Relaxed structures from a DFT study of Ga on Si's site at the Si core of the basal 90° Shockley partial in SiC (P63mc)

They can include metastable forms and reference structures, such as a clean host or a free molecule. Learned potentials proposed many of the starting structures, and made any amorphous part.

The defect in the dipole's cell (C448GaSi447, charge -1), relaxed in r2SCAN:
896
Lattice="19.5527 -20.1928 -1.5565 17.7566 20.1928 1.5522 0 0 12.3107" pbc="T T T"
Si 8.975 -2.386 -0.186
C 8.89 -5.504 -0.064
C 17.58 -17.965 -0.014
Si 19.369 -17.342 -0.01
C 19.455 -15.449 -0.011
Si 15.937 -14.797 -0.012
Si 21.243 -14.823 -0.012
C 15.97 -12.905 -0.012
C 21.283 -12.921 -0.014
Si 14.205 -12.276 -0.012
Si 19.512 -12.288 -0.012
Si 24.853 -12.307 -0.021
C 14.204 -10.402 -0.013
C 19.52 -10.396 -0.012
C 24.866 -10.397 -0.015
Si 12.429 -9.791 -0.014
Si 17.742 -9.765 -0.011
Si 23.084 -9.753 -0.013
Si 28.433 -9.755 -0.018
C 12.411 -7.916 -0.019
C 17.72 -7.873 -0.011
C 23.075 -7.845 -0.01
C 28.444 -7.83 -0.011
Si 8.884 -7.353 -0.035
Si 14.171 -7.283 -0.012
Si 19.49 -7.24 -0.01
Si 24.859 -7.192 -0.011
Si 30.238 -7.206 -0.016
C 14.129 -5.406 -0.009
C 19.435 -5.35 -0.008
C 24.825 -5.29 -0.005
C 30.271 -5.3 -0.018
Si 10.645 -4.887 -0.02
Si 5.41 -4.812 -0.022
Si 15.874 -4.748 -0.007
Si 21.202 -4.704 -0.01
Si 32.087 -4.691 -0.01
Si 26.614 -4.593 0.038
C 10.653 -3.056 -0.01
C 5.493 -2.925 -0.019
C 15.772 -2.857 0
C 21.083 -2.809 -0.011
C 32.194 -2.788 -0.006
Si 13.989 -2.254 0.003
Si 3.793 -2.237 0.01
Si 19.267 -2.197 -0.006
Si 24.658 -2.119 0.024
Si 30.4 -2.125 -0.037
C 13.783 -0.366 0.027
C 19.052 -0.312 -0.002
C 36.015 -0.304 -0.006
C 4.057 -0.345 0.07
Si 5.933 0.244 0.121
Si 11.991 0.229 0.07
C 26.511 -2.702 0.177
Si 27.159 0.554 0.363
Si 9.406 0.205 1.201
C 8.073 -3.027 1.362
Si 25.075 0.541 1.406
C 8.967 2.096 1.412
C 20.233 -17.98 1.532
C 22.12 -15.465 1.528
C 16.806 -15.433 1.527
Si 18.583 -14.809 1.526
Si 23.92 -14.849 1.521
C 13.325 -12.883 1.528
C 18.623 -12.912 1.526
C 23.954 -12.938 1.52
Si 16.856 -12.282 1.526
Si 22.178 -12.294 1.525
C 11.549 -10.41 1.526
C 16.859 -10.398 1.526
C 22.191 -10.394 1.526
C 27.54 -10.408 1.521
Si 9.773 -9.807 1.524
Si 15.084 -9.777 1.527
Si 20.409 -9.761 1.527
Si 25.761 -9.75 1.524
C 9.765 -7.942 1.511
C 15.062 -7.893 1.525
C 20.39 -7.862 1.529
C 25.763 -7.831 1.528
Si 11.53 -7.325 1.525
Si 16.824 -7.256 1.528
Si 22.168 -7.223 1.528
Si 27.551 -7.182 1.533
C 6.258 -5.455 1.515
C 11.509 -5.464 1.528
C 16.771 -5.371 1.531
C 22.116 -5.33 1.531
C 27.56 -5.272 1.547
Si 8.031 -4.877 1.456
Si 13.242 -4.787 1.529
Si 18.527 -4.725 1.531
Si 23.892 -4.669 1.531
Si 29.386 -4.656 1.528
C 2.893 -2.87 1.541
C 13.167 -2.896 1.541
C 18.41 -2.832 1.534
C 23.759 -2.778 1.541
C 29.455 -2.761 1.526
Si 6.375 -2.357 1.525
Si 11.396 -2.311 1.525
Si 16.61 -2.216 1.541
Si 21.936 -2.174 1.536
Si 33.129 -2.177 1.529
C 21.684 -0.291 1.533
C 33.366 -0.282 1.501
Si 19.891 0.328 1.541
Si 35.162 0.335 1.524
Si 29.92 0.385 1.518
C 14.38 2.178 1.549
C 19.721 2.222 1.543
Si 5.182 2.798 1.543
Si 10.752 2.758 1.514
Si 16.153 2.821 1.545
Si 21.467 2.865 1.541
Si 31.854 2.89 1.543
C 5.249 4.698 1.534
C 10.687 4.66 1.53
C 16.066 4.712 1.542
C 21.393 4.752 1.546
C 31.92 4.779 1.543
Si 7.056 5.31 1.507
Si 12.469 5.317 1.538
Si 17.837 5.355 1.542
Si 28.423 5.457 1.548
C 7.078 7.231 1.526
C 12.444 7.226 1.54
C 17.797 7.251 1.543
C 23.116 7.287 1.548
C 28.425 7.324 1.543
Si 10.654 7.856 1.536
Si 16.013 7.87 1.542
Si 21.341 7.888 1.545
Si 26.65 7.916 1.549
C 10.659 9.772 1.54
C 16.008 9.764 1.543
C 21.328 9.767 1.542
C 26.644 9.778 1.538
Si 14.23 10.402 1.543
Si 19.558 10.397 1.543
Si 24.867 10.384 1.54
C 14.254 12.307 1.546
C 19.573 12.288 1.544
C 24.866 12.252 1.535
Si 16.041 12.93 1.546
Si 21.348 12.899 1.541
C 16.1 14.823 1.548
C 21.392 14.781 1.542
Si 17.894 15.45 1.549
Si 27.641 -2.1 1.601
C 11.155 -0.421 1.591
C 1.348 -0.316 1.55
C 16.389 -0.331 1.558
Si 3.153 0.303 1.567
Si 14.57 0.285 1.582
C 3.354 2.195 1.55
C 30.082 2.285 1.557
C 24.903 2.397 1.553
Si 26.657 2.998 1.606
C 26.66 4.856 1.577
Si 23.145 5.407 1.553
C 18.012 17.346 1.555
Si 16.262 17.993 1.552
C 28.149 -0.238 1.729
C 6.747 -0.522 1.758
C 8.279 -0.526 2.471
Si 8.809 -2.357 2.905
Si 8.883 -7.34 3.045
C 8.879 -5.479 3.019
Si 10.619 -4.832 3.049
Si 24.681 -2.12 3.044
C 30.819 -0.251 3.012
C 24.404 -0.233 3.004
Si 22.553 0.359 3.05
Si 7.942 2.721 2.971
C 7.954 4.643 3.025
C 17.575 -17.965 3.065
Si 19.365 -17.341 3.069
C 19.452 -15.448 3.066
Si 15.948 -14.784 3.066
Si 21.24 -14.822 3.065
C 15.976 -12.898 3.067
C 21.282 -12.92 3.064
Si 14.207 -12.279 3.068
Si 19.51 -12.288 3.065
Si 24.855 -12.309 3.057
C 14.206 -10.405 3.066
C 19.52 -10.396 3.066
C 24.867 -10.398 3.062
Si 12.432 -9.796 3.064
Si 17.741 -9.767 3.066
Si 23.085 -9.753 3.065
Si 28.433 -9.758 3.063
C 12.418 -7.927 3.059
C 17.719 -7.874 3.067
C 23.076 -7.844 3.067
C 28.444 -7.833 3.072
Si 14.173 -7.284 3.063
Si 19.489 -7.241 3.068
Si 24.861 -7.194 3.066
Si 30.236 -7.205 3.074
C 14.132 -5.407 3.064
C 19.432 -5.352 3.07
C 24.832 -5.287 3.068
C 30.267 -5.291 3.082
Si 5.411 -4.817 3.064
Si 15.874 -4.746 3.07
Si 21.199 -4.706 3.069
Si 32.09 -4.698 3.073
Si 26.626 -4.615 3.073
C 5.499 -2.94 3.072
C 10.576 -2.936 3.055
C 15.768 -2.853 3.077
C 21.072 -2.815 3.072
C 32.188 -2.803 3.077
C 26.572 -2.686 3.093
Si 3.788 -2.247 3.08
Si 13.979 -2.248 3.085
Si 19.261 -2.199 3.075
Si 30.41 -2.116 3.063
C 13.697 -0.366 3.139
C 3.975 -0.349 3.109
C 19.041 -0.314 3.073
C 36.005 -0.302 3.075
Si 5.767 0.241 3.145
Si 0.505 0.321 3.093
Si 17.245 0.311 3.086
Si 32.561 0.357 3.05
C 6.069 2.132 3.066
C 11.661 2.12 3.085
C 17.067 2.205 3.082
C 22.35 2.249 3.083
C 32.71 2.254 3.076
C 27.523 2.38 3.15
Si 2.487 2.831 3.092
Si 13.453 2.783 3.089
Si 18.823 2.843 3.079
Si 24.067 2.932 3.102
Si 34.483 2.869 3.076
Si 29.274 2.995 3.092
C 13.376 4.681 3.08
C 18.739 4.731 3.081
C 24.026 4.806 3.103
C 29.298 4.85 3.083
Si 9.758 5.281 3.064
Si 15.157 5.335 3.082
Si 20.499 5.374 3.083
Si 25.78 5.448 3.109
Si 31.068 5.434 3.081
C 9.758 7.208 3.074
C 15.122 7.238 3.081
C 20.462 7.264 3.083
C 25.767 7.316 3.092
Si 7.978 7.866 3.068
Si 13.333 7.861 3.081
Si 18.683 7.878 3.081
Si 23.992 7.905 3.087
Si 29.309 7.917 3.082
C 13.333 9.765 3.082
C 18.672 9.766 3.081
C 23.983 9.773 3.08
Si 11.554 10.419 3.081
Si 16.899 10.399 3.082
Si 22.211 10.391 3.081
C 11.572 12.339 3.085
C 16.921 12.297 3.083
C 22.218 12.272 3.08
Si 18.701 12.919 3.083
Si 23.991 12.869 3.073
Si 13.368 12.95 3.084
C 13.419 14.848 3.086
C 18.757 14.808 3.086
Si 20.541 15.428 3.084
Si 15.226 15.467 3.088
C 15.342 17.364 3.092
Si 18.915 17.979 3.094
Si 11.82 0.22 3.186
Si 27.872 0.562 3.435
Si 8.34 0.214 4.292
C 8.059 -3.006 4.495
Si 29.966 0.535 4.471
C 8.796 2.082 4.502
C 20.231 -17.978 4.606
Si 22.037 -17.358 4.61
C 22.119 -15.464 4.603
C 16.804 -15.435 4.605
Si 18.582 -14.81 4.606
Si 23.919 -14.848 4.596
C 13.322 -12.89 4.607
C 18.622 -12.913 4.605
C 23.953 -12.937 4.596
Si 16.856 -12.282 4.606
Si 22.178 -12.293 4.601
C 11.55 -10.41 4.603
C 16.859 -10.398 4.606
C 22.191 -10.394 4.603
C 27.539 -10.41 4.598
Si 9.773 -9.809 4.599
Si 15.084 -9.775 4.605
Si 20.409 -9.76 4.605
Si 25.761 -9.75 4.602
C 9.766 -7.944 4.584
C 15.061 -7.891 4.604
C 20.392 -7.86 4.606
C 25.762 -7.829 4.606
Si 11.529 -7.323 4.589
Si 16.823 -7.256 4.606
Si 22.171 -7.22 4.606
Si 27.547 -7.176 4.611
C 6.259 -5.462 4.597
C 11.507 -5.458 4.582
C 16.77 -5.371 4.609
C 22.124 -5.324 4.608
C 27.537 -5.247 4.623
Si 8.022 -4.868 4.556
Si 13.248 -4.798 4.603
Si 18.525 -4.726 4.609
Si 23.905 -4.665 4.606
Si 29.341 -4.604 4.607
C 2.897 -2.865 4.62
C 13.181 -2.918 4.613
C 18.406 -2.833 4.613
C 23.803 -2.764 4.599
C 29.341 -2.632 4.603
Si 11.416 -2.364 4.626
Si 6.379 -2.298 4.608
Si 16.61 -2.217 4.617
Si 21.948 -2.173 4.603
Si 33.128 -2.176 4.607
C 1.363 -0.316 4.64
C 16.402 -0.331 4.624
C 21.688 -0.292 4.581
C 33.362 -0.283 4.606
Si 14.594 0.287 4.64
Si 19.89 0.327 4.602
Si 35.159 0.336 4.616
Si 25.117 0.387 4.601
C 3.369 2.189 4.634
C 14.396 2.18 4.622
C 19.717 2.221 4.617
C 24.954 2.288 4.633
C 30.139 2.389 4.621
Si 10.683 2.686 4.598
Si 5.202 2.784 4.627
Si 16.16 2.824 4.621
Si 21.461 2.865 4.618
Si 31.888 2.933 4.617
C 10.654 4.62 4.609
C 5.256 4.688 4.614
C 16.071 4.714 4.619
C 21.39 4.753 4.622
C 26.66 4.836 4.65
C 31.94 4.808 4.618
Si 7.063 5.296 4.587
Si 12.452 5.296 4.615
Si 17.839 5.357 4.62
Si 23.138 5.418 4.628
Si 28.424 5.445 4.631
C 7.08 7.223 4.603
C 12.436 7.215 4.617
C 17.799 7.252 4.62
C 23.112 7.294 4.625
C 28.425 7.316 4.623
Si 10.652 7.856 4.614
Si 16.014 7.87 4.619
Si 21.338 7.891 4.622
Si 26.65 7.915 4.627
C 10.658 9.771 4.618
C 16.008 9.765 4.62
C 21.327 9.769 4.62
C 26.644 9.776 4.616
Si 14.23 10.404 4.62
Si 19.557 10.397 4.621
Si 24.869 10.385 4.617
C 14.255 12.31 4.622
C 19.573 12.287 4.621
C 24.868 12.256 4.612
Si 16.042 12.93 4.623
Si 21.347 12.898 4.62
C 16.101 14.824 4.625
C 21.391 14.78 4.621
Si 17.895 15.451 4.626
C 18.011 17.349 4.633
Si 16.259 17.994 4.63
Si 27.377 -2.063 4.671
C 6.595 -0.402 4.687
Si 3.181 0.299 4.666
Si 26.667 2.972 4.677
C 11.024 -0.534 4.836
C 26.893 -0.227 4.798
C 9.483 -0.554 5.512
Si 8.975 -2.386 5.97
C 17.58 -17.965 6.141
Si 19.369 -17.342 6.146
C 19.455 -15.449 6.144
Si 15.937 -14.797 6.144
Si 21.243 -14.823 6.143
C 15.97 -12.906 6.144
C 21.283 -12.921 6.141
Si 14.205 -12.276 6.144
Si 19.512 -12.288 6.143
Si 24.853 -12.307 6.135
C 14.204 -10.402 6.142
C 19.52 -10.396 6.143
C 24.865 -10.398 6.14
Si 12.429 -9.791 6.141
Si 17.742 -9.765 6.144
Si 23.084 -9.753 6.142
Si 28.434 -9.759 6.138
C 12.411 -7.917 6.136
C 17.72 -7.873 6.144
C 23.076 -7.844 6.145
C 28.445 -7.835 6.144
Si 8.884 -7.353 6.12
Si 14.171 -7.283 6.143
Si 19.49 -7.24 6.145
Si 24.86 -7.194 6.147
Si 30.236 -7.205 6.137
C 8.89 -5.504 6.092
C 14.129 -5.406 6.146
C 19.434 -5.351 6.147
C 30.265 -5.291 6.132
Si 10.645 -4.887 6.136
Si 5.41 -4.812 6.134
Si 15.874 -4.748 6.149
Si 21.201 -4.705 6.146
Si 32.083 -4.69 6.142
C 10.653 -3.056 6.146
C 5.494 -2.925 6.136
C 21.078 -2.81 6.143
C 32.169 -2.785 6.137
Si 19.264 -2.198 6.149
Si 30.373 -2.112 6.129
C 24.231 -0.259 6.105
C 36.015 -0.304 6.148
C 30.641 -0.218 6.08
Si 22.489 0.35 6.13
Si 32.493 0.367 6.125
C 11.688 2.121 6.141
Si 7.953 2.724 6.09
C 7.958 4.646 6.125
Si 9.759 5.284 6.143
Si 7.978 7.865 6.145
C 24.829 -5.284 6.151
Si 26.623 -4.614 6.184
C 15.772 -2.857 6.156
C 26.565 -2.685 6.227
Si 13.988 -2.254 6.158
Si 3.793 -2.237 6.165
Si 24.642 -2.118 6.167
C 13.783 -0.366 6.182
C 4.057 -0.345 6.226
C 19.051 -0.312 6.152
Si 11.991 0.229 6.226
Si 0.501 0.323 6.166
Si 17.24 0.311 6.166
C 6.099 2.141 6.183
C 17.065 2.204 6.162
C 22.342 2.248 6.152
C 32.698 2.255 6.155
C 27.511 2.356 6.228
Si 13.464 2.795 6.152
Si 18.823 2.84 6.159
Si 24.064 2.934 6.156
Si 29.265 2.942 6.177
Si 34.479 2.865 6.158
C 13.381 4.688 6.155
C 18.738 4.729 6.159
C 24.025 4.806 6.159
C 29.292 4.819 6.169
Si 15.16 5.338 6.156
Si 20.499 5.373 6.161
Si 25.78 5.443 6.182
Si 31.061 5.422 6.16
C 9.759 7.21 6.151
C 15.124 7.24 6.157
C 20.462 7.263 6.161
C 25.767 7.312 6.167
Si 13.334 7.86 6.155
Si 18.683 7.878 6.16
Si 23.993 7.904 6.163
Si 29.309 7.918 6.16
C 13.335 9.764 6.157
C 18.672 9.765 6.16
C 23.983 9.772 6.157
Si 11.556 10.415 6.157
Si 16.899 10.399 6.16
Si 22.211 10.391 6.158
C 11.577 12.33 6.161
C 16.921 12.297 6.161
C 22.218 12.271 6.157
Si 13.371 12.948 6.162
Si 18.701 12.919 6.161
Si 23.992 12.866 6.152
C 13.422 14.846 6.166
C 18.758 14.809 6.163
Si 20.542 15.431 6.162
Si 15.227 15.466 6.165
C 15.34 17.364 6.168
Si 18.918 17.98 6.174
Si 5.933 0.244 6.277
Si 27.167 0.536 6.531
Si 9.406 0.205 7.356
C 8.073 -3.027 7.517
Si 8.031 -4.877 7.612
Si 25.075 0.536 7.565
C 8.967 2.096 7.567
C 20.233 -17.98 7.688
C 22.12 -15.465 7.684
C 16.806 -15.433 7.682
Si 18.583 -14.809 7.682
Si 23.92 -14.849 7.676
C 13.326 -12.882 7.683
C 18.623 -12.912 7.681
C 23.954 -12.938 7.676
Si 16.856 -12.282 7.681
Si 22.178 -12.294 7.68
C 11.549 -10.41 7.681
C 16.859 -10.398 7.682
C 22.191 -10.394 7.681
C 27.54 -10.408 7.677
Si 9.773 -9.808 7.679
Si 15.084 -9.777 7.682
Si 20.409 -9.761 7.683
Si 25.761 -9.751 7.679
C 9.765 -7.942 7.666
C 15.062 -7.893 7.681
C 20.39 -7.862 7.684
C 25.763 -7.832 7.684
Si 11.53 -7.325 7.681
Si 16.824 -7.256 7.684
Si 22.168 -7.223 7.685
Si 27.552 -7.184 7.688
C 6.258 -5.455 7.67
C 11.509 -5.464 7.684
C 16.771 -5.371 7.687
C 22.116 -5.331 7.685
C 27.56 -5.275 7.696
Si 13.242 -4.787 7.684
Si 18.527 -4.725 7.687
Si 23.892 -4.671 7.69
Si 29.386 -4.657 7.688
C 2.893 -2.87 7.696
C 13.167 -2.896 7.697
C 18.41 -2.832 7.69
C 23.76 -2.779 7.685
C 29.457 -2.762 7.689
Si 6.375 -2.357 7.681
Si 11.396 -2.311 7.681
Si 16.61 -2.217 7.697
Si 21.936 -2.175 7.685
Si 33.129 -2.177 7.678
C 11.155 -0.421 7.747
C 1.348 -0.316 7.705
C 16.389 -0.331 7.713
C 21.686 -0.291 7.685
C 33.365 -0.282 7.654
Si 3.154 0.303 7.722
Si 14.57 0.285 7.738
Si 19.892 0.328 7.695
Si 35.162 0.335 7.678
Si 29.918 0.385 7.685
C 3.354 2.195 7.705
C 14.38 2.178 7.705
C 19.721 2.221 7.697
C 30.082 2.285 7.714
C 24.907 2.392 7.709
Si 5.182 2.798 7.699
Si 10.752 2.758 7.67
Si 16.153 2.821 7.701
Si 21.467 2.865 7.696
Si 31.854 2.889 7.7
C 5.249 4.698 7.69
C 10.687 4.66 7.685
C 16.066 4.712 7.697
C 21.393 4.751 7.7
C 31.92 4.779 7.698
C 26.662 4.851 7.728
Si 7.056 5.31 7.663
Si 12.469 5.316 7.694
Si 17.837 5.355 7.698
Si 23.145 5.407 7.706
Si 28.424 5.456 7.704
C 7.077 7.23 7.681
C 12.444 7.226 7.695
C 17.797 7.251 7.698
C 23.116 7.286 7.702
C 28.425 7.323 7.698
Si 10.655 7.855 7.692
Si 16.013 7.87 7.698
Si 21.341 7.888 7.699
Si 26.65 7.915 7.704
C 10.659 9.77 7.695
C 16.008 9.764 7.698
C 21.329 9.767 7.697
C 26.644 9.778 7.693
Si 14.23 10.402 7.698
Si 19.558 10.397 7.698
Si 24.868 10.384 7.695
C 14.255 12.307 7.7
C 19.573 12.287 7.699
C 24.867 12.252 7.69
Si 16.042 12.929 7.7
Si 21.348 12.899 7.697
C 16.101 14.823 7.702
C 21.392 14.781 7.698
Si 17.895 15.45 7.703
C 18.012 17.346 7.708
Si 16.262 17.994 7.705
Si 27.645 -2.102 7.761
Si 26.662 2.993 7.76
C 6.747 -0.522 7.913
C 28.148 -0.241 7.898
C 8.278 -0.526 8.626
C 26.523 -2.717 9.143
Si 8.809 -2.357 9.06
Si 7.942 2.721 9.126
C 17.576 -17.965 9.22
Si 19.366 -17.342 9.224
C 19.452 -15.448 9.222
Si 15.947 -14.784 9.222
Si 21.24 -14.822 9.221
C 15.977 -12.898 9.222
C 21.282 -12.92 9.219
Si 14.208 -12.278 9.223
Si 19.51 -12.288 9.221
Si 24.855 -12.309 9.213
C 14.206 -10.404 9.222
C 19.52 -10.396 9.222
C 24.867 -10.398 9.218
Si 12.432 -9.796 9.219
Si 17.741 -9.767 9.222
Si 23.084 -9.754 9.22
Si 28.433 -9.755 9.219
C 12.418 -7.926 9.214
C 17.719 -7.874 9.223
C 23.075 -7.847 9.222
C 28.444 -7.83 9.228
Si 8.883 -7.34 9.2
Si 14.173 -7.284 9.218
Si 19.489 -7.241 9.223
Si 24.859 -7.195 9.223
Si 30.238 -7.207 9.226
C 8.879 -5.479 9.175
C 14.133 -5.407 9.219
C 19.433 -5.352 9.226
C 24.827 -5.296 9.224
C 30.274 -5.302 9.231
Si 5.411 -4.817 9.22
Si 10.619 -4.832 9.204
Si 15.874 -4.746 9.226
Si 21.2 -4.706 9.225
Si 32.094 -4.699 9.224
Si 26.616 -4.604 9.219
C 5.499 -2.94 9.227
C 10.576 -2.937 9.211
C 15.769 -2.853 9.233
C 21.078 -2.814 9.227
C 32.214 -2.807 9.22
Si 3.788 -2.247 9.235
Si 13.98 -2.248 9.24
Si 19.265 -2.199 9.23
Si 24.696 -2.125 9.19
Si 30.439 -2.131 9.229
C 19.043 -0.314 9.228
C 30.823 -0.256 9.17
C 36.005 -0.302 9.229
C 24.4 -0.234 9.157
Si 0.505 0.321 9.248
Si 17.247 0.311 9.241
Si 22.555 0.358 9.204
Si 32.561 0.356 9.207
C 6.069 2.132 9.222
C 11.661 2.12 9.241
C 17.068 2.205 9.237
C 22.349 2.249 9.236
C 32.71 2.253 9.232
Si 2.487 2.831 9.247
Si 13.453 2.783 9.244
Si 18.824 2.843 9.234
Si 34.483 2.868 9.231
Si 29.273 2.996 9.249
C 7.954 4.643 9.18
C 13.376 4.681 9.235
C 18.739 4.731 9.236
C 29.3 4.852 9.239
Si 9.758 5.281 9.219
Si 15.157 5.335 9.237
Si 20.5 5.374 9.238
Si 31.068 5.434 9.237
C 9.758 7.208 9.229
C 15.122 7.238 9.237
C 20.462 7.264 9.238
C 25.768 7.314 9.246
Si 7.978 7.866 9.224
Si 13.333 7.861 9.236
Si 18.683 7.878 9.237
Si 23.993 7.905 9.241
Si 29.309 7.917 9.238
C 13.333 9.765 9.237
C 18.672 9.766 9.237
C 23.983 9.772 9.235
Si 11.554 10.419 9.234
Si 16.899 10.399 9.237
Si 22.211 10.391 9.236
C 11.573 12.338 9.236
C 16.921 12.297 9.239
C 22.218 12.272 9.235
Si 13.368 12.95 9.237
Si 18.701 12.919 9.238
Si 23.991 12.869 9.229
C 13.419 14.847 9.236
C 18.757 14.808 9.241
Si 20.541 15.428 9.239
Si 15.226 15.467 9.24
C 15.342 17.364 9.238
Si 18.915 17.979 9.249
C 13.698 -0.366 9.295
C 3.975 -0.349 9.264
Si 5.767 0.241 9.301
Si 11.82 0.22 9.342
C 27.526 2.387 9.3
Si 24.065 2.936 9.257
C 24.025 4.809 9.254
Si 25.78 5.446 9.263
Si 27.856 0.565 9.614
Si 8.34 0.214 10.448
Si 29.961 0.526 10.627
C 9.766 -7.945 10.739
Si 11.529 -7.323 10.744
C 11.508 -5.458 10.737
Si 8.022 -4.868 10.711
C 8.059 -3.006 10.651
C 21.689 -0.291 10.736
C 8.796 2.082 10.657
Si 7.063 5.297 10.742
C 20.232 -17.978 10.762
Si 22.037 -17.358 10.765
C 22.119 -15.464 10.758
C 16.804 -15.435 10.761
Si 18.582 -14.81 10.762
Si 23.919 -14.847 10.751
C 13.323 -12.889 10.762
C 18.623 -12.913 10.761
C 23.953 -12.937 10.751
Si 16.856 -12.282 10.762
Si 22.178 -12.294 10.757
C 11.55 -10.41 10.758
C 16.859 -10.398 10.761
C 22.19 -10.395 10.759
C 27.539 -10.409 10.754
Si 9.773 -9.809 10.754
Si 15.084 -9.775 10.76
Si 20.409 -9.76 10.76
Si 25.762 -9.748 10.757
C 15.062 -7.891 10.759
C 20.392 -7.86 10.762
C 25.763 -7.828 10.762
Si 16.824 -7.256 10.761
Si 22.171 -7.22 10.762
Si 27.547 -7.16 10.767
C 6.259 -5.462 10.752
C 16.771 -5.371 10.764
C 22.123 -5.324 10.763
C 27.54 -5.229 10.778
Si 13.248 -4.798 10.758
Si 18.526 -4.725 10.765
Si 23.907 -4.665 10.761
Si 29.363 -4.601 10.761
C 2.895 -2.865 10.776
C 13.181 -2.918 10.768
C 18.409 -2.833 10.768
C 23.813 -2.764 10.755
C 29.47 -2.684 10.752
Si 11.416 -2.364 10.781
Si 6.378 -2.298 10.763
Si 16.612 -2.217 10.772
Si 21.959 -2.172 10.759
Si 33.137 -2.179 10.763
Ga 27.427 -2.074 10.822
C 6.595 -0.402 10.842
C 1.363 -0.317 10.795
C 16.403 -0.331 10.779
C 33.366 -0.284 10.761
Si 3.181 0.299 10.821
Si 14.595 0.287 10.795
Si 19.893 0.327 10.757
Si 35.16 0.335 10.772
Si 25.106 0.405 10.759
C 3.369 2.189 10.789
C 14.396 2.18 10.778
C 19.716 2.221 10.772
C 24.94 2.306 10.788
C 30.137 2.385 10.778
Si 10.683 2.686 10.753
Si 5.202 2.784 10.782
Si 16.161 2.824 10.776
Si 21.461 2.865 10.773
Si 31.886 2.931 10.773
Si 26.663 2.97 10.832
C 10.654 4.62 10.765
C 5.256 4.688 10.77
C 16.071 4.714 10.775
C 21.391 4.753 10.776
C 26.659 4.837 10.805
C 31.94 4.807 10.774
Si 12.452 5.296 10.771
Si 17.84 5.356 10.775
Si 23.139 5.419 10.783
Si 28.423 5.446 10.787
C 7.08 7.223 10.759
C 12.436 7.215 10.772
C 17.799 7.252 10.776
C 23.113 7.294 10.78
C 28.425 7.317 10.779
Si 10.652 7.857 10.769
Si 16.014 7.871 10.775
Si 21.339 7.891 10.777
Si 26.65 7.914 10.782
C 10.658 9.772 10.772
C 16.008 9.765 10.775
C 21.327 9.769 10.775
C 26.643 9.776 10.771
Si 14.23 10.405 10.775
Si 19.557 10.397 10.776
Si 24.869 10.385 10.772
C 14.254 12.31 10.776
C 19.572 12.287 10.777
C 24.868 12.256 10.767
Si 16.041 12.931 10.777
Si 21.347 12.898 10.775
C 16.1 14.824 10.779
C 21.391 14.78 10.776
Si 17.894 15.451 10.78
C 18.011 17.349 10.786
Si 16.259 17.994 10.783
C 11.024 -0.534 10.991
C 26.852 -0.133 10.965
C 9.483 -0.554 11.667
C 30.649 -0.223 12.234
Si 7.953 2.724 12.245
C 24.225 -0.256 12.265
Si 0.5 0.322 12.322
Si 17.241 0.311 12.321
Si 22.488 0.35 12.288
Si 32.495 0.365 12.279
C 6.099 2.141 12.338
C 11.688 2.121 12.296
C 17.066 2.204 12.318
C 22.339 2.249 12.309
C 32.699 2.254 12.31
Si 13.465 2.795 12.308
Si 18.824 2.84 12.314
Si 24.058 2.941 12.311
Si 29.263 2.947 12.332
Si 34.479 2.865 12.313
C 7.958 4.646 12.28
C 13.381 4.688 12.31
C 18.739 4.729 12.315
C 24.023 4.811 12.317
C 29.293 4.823 12.324
Si 9.759 5.284 12.299
Si 15.16 5.339 12.311
Si 20.5 5.373 12.316
Si 25.78 5.444 12.337
Si 31.061 5.424 12.315
C 9.759 7.211 12.306
C 15.124 7.24 12.313
C 20.462 7.263 12.316
C 25.768 7.313 12.323
Si 7.978 7.866 12.301
Si 13.334 7.86 12.31
Si 18.683 7.878 12.315
Si 23.993 7.904 12.319
Si 29.309 7.919 12.315
C 13.335 9.764 12.312
C 18.672 9.766 12.315
C 23.983 9.772 12.312
Si 11.556 10.415 12.313
Si 16.899 10.399 12.315
Si 22.211 10.391 12.314
C 11.578 12.329 12.316
C 16.92 12.298 12.316
C 22.218 12.271 12.313
Si 13.37 12.948 12.318
Si 18.7 12.919 12.316
Si 23.992 12.866 12.308
C 13.424 14.846 12.321
C 18.757 14.809 12.318
Si 20.541 15.431 12.318
Si 15.228 15.466 12.32
C 15.347 17.363 12.323
Si 18.917 17.98 12.329
C 27.51 2.377 12.394
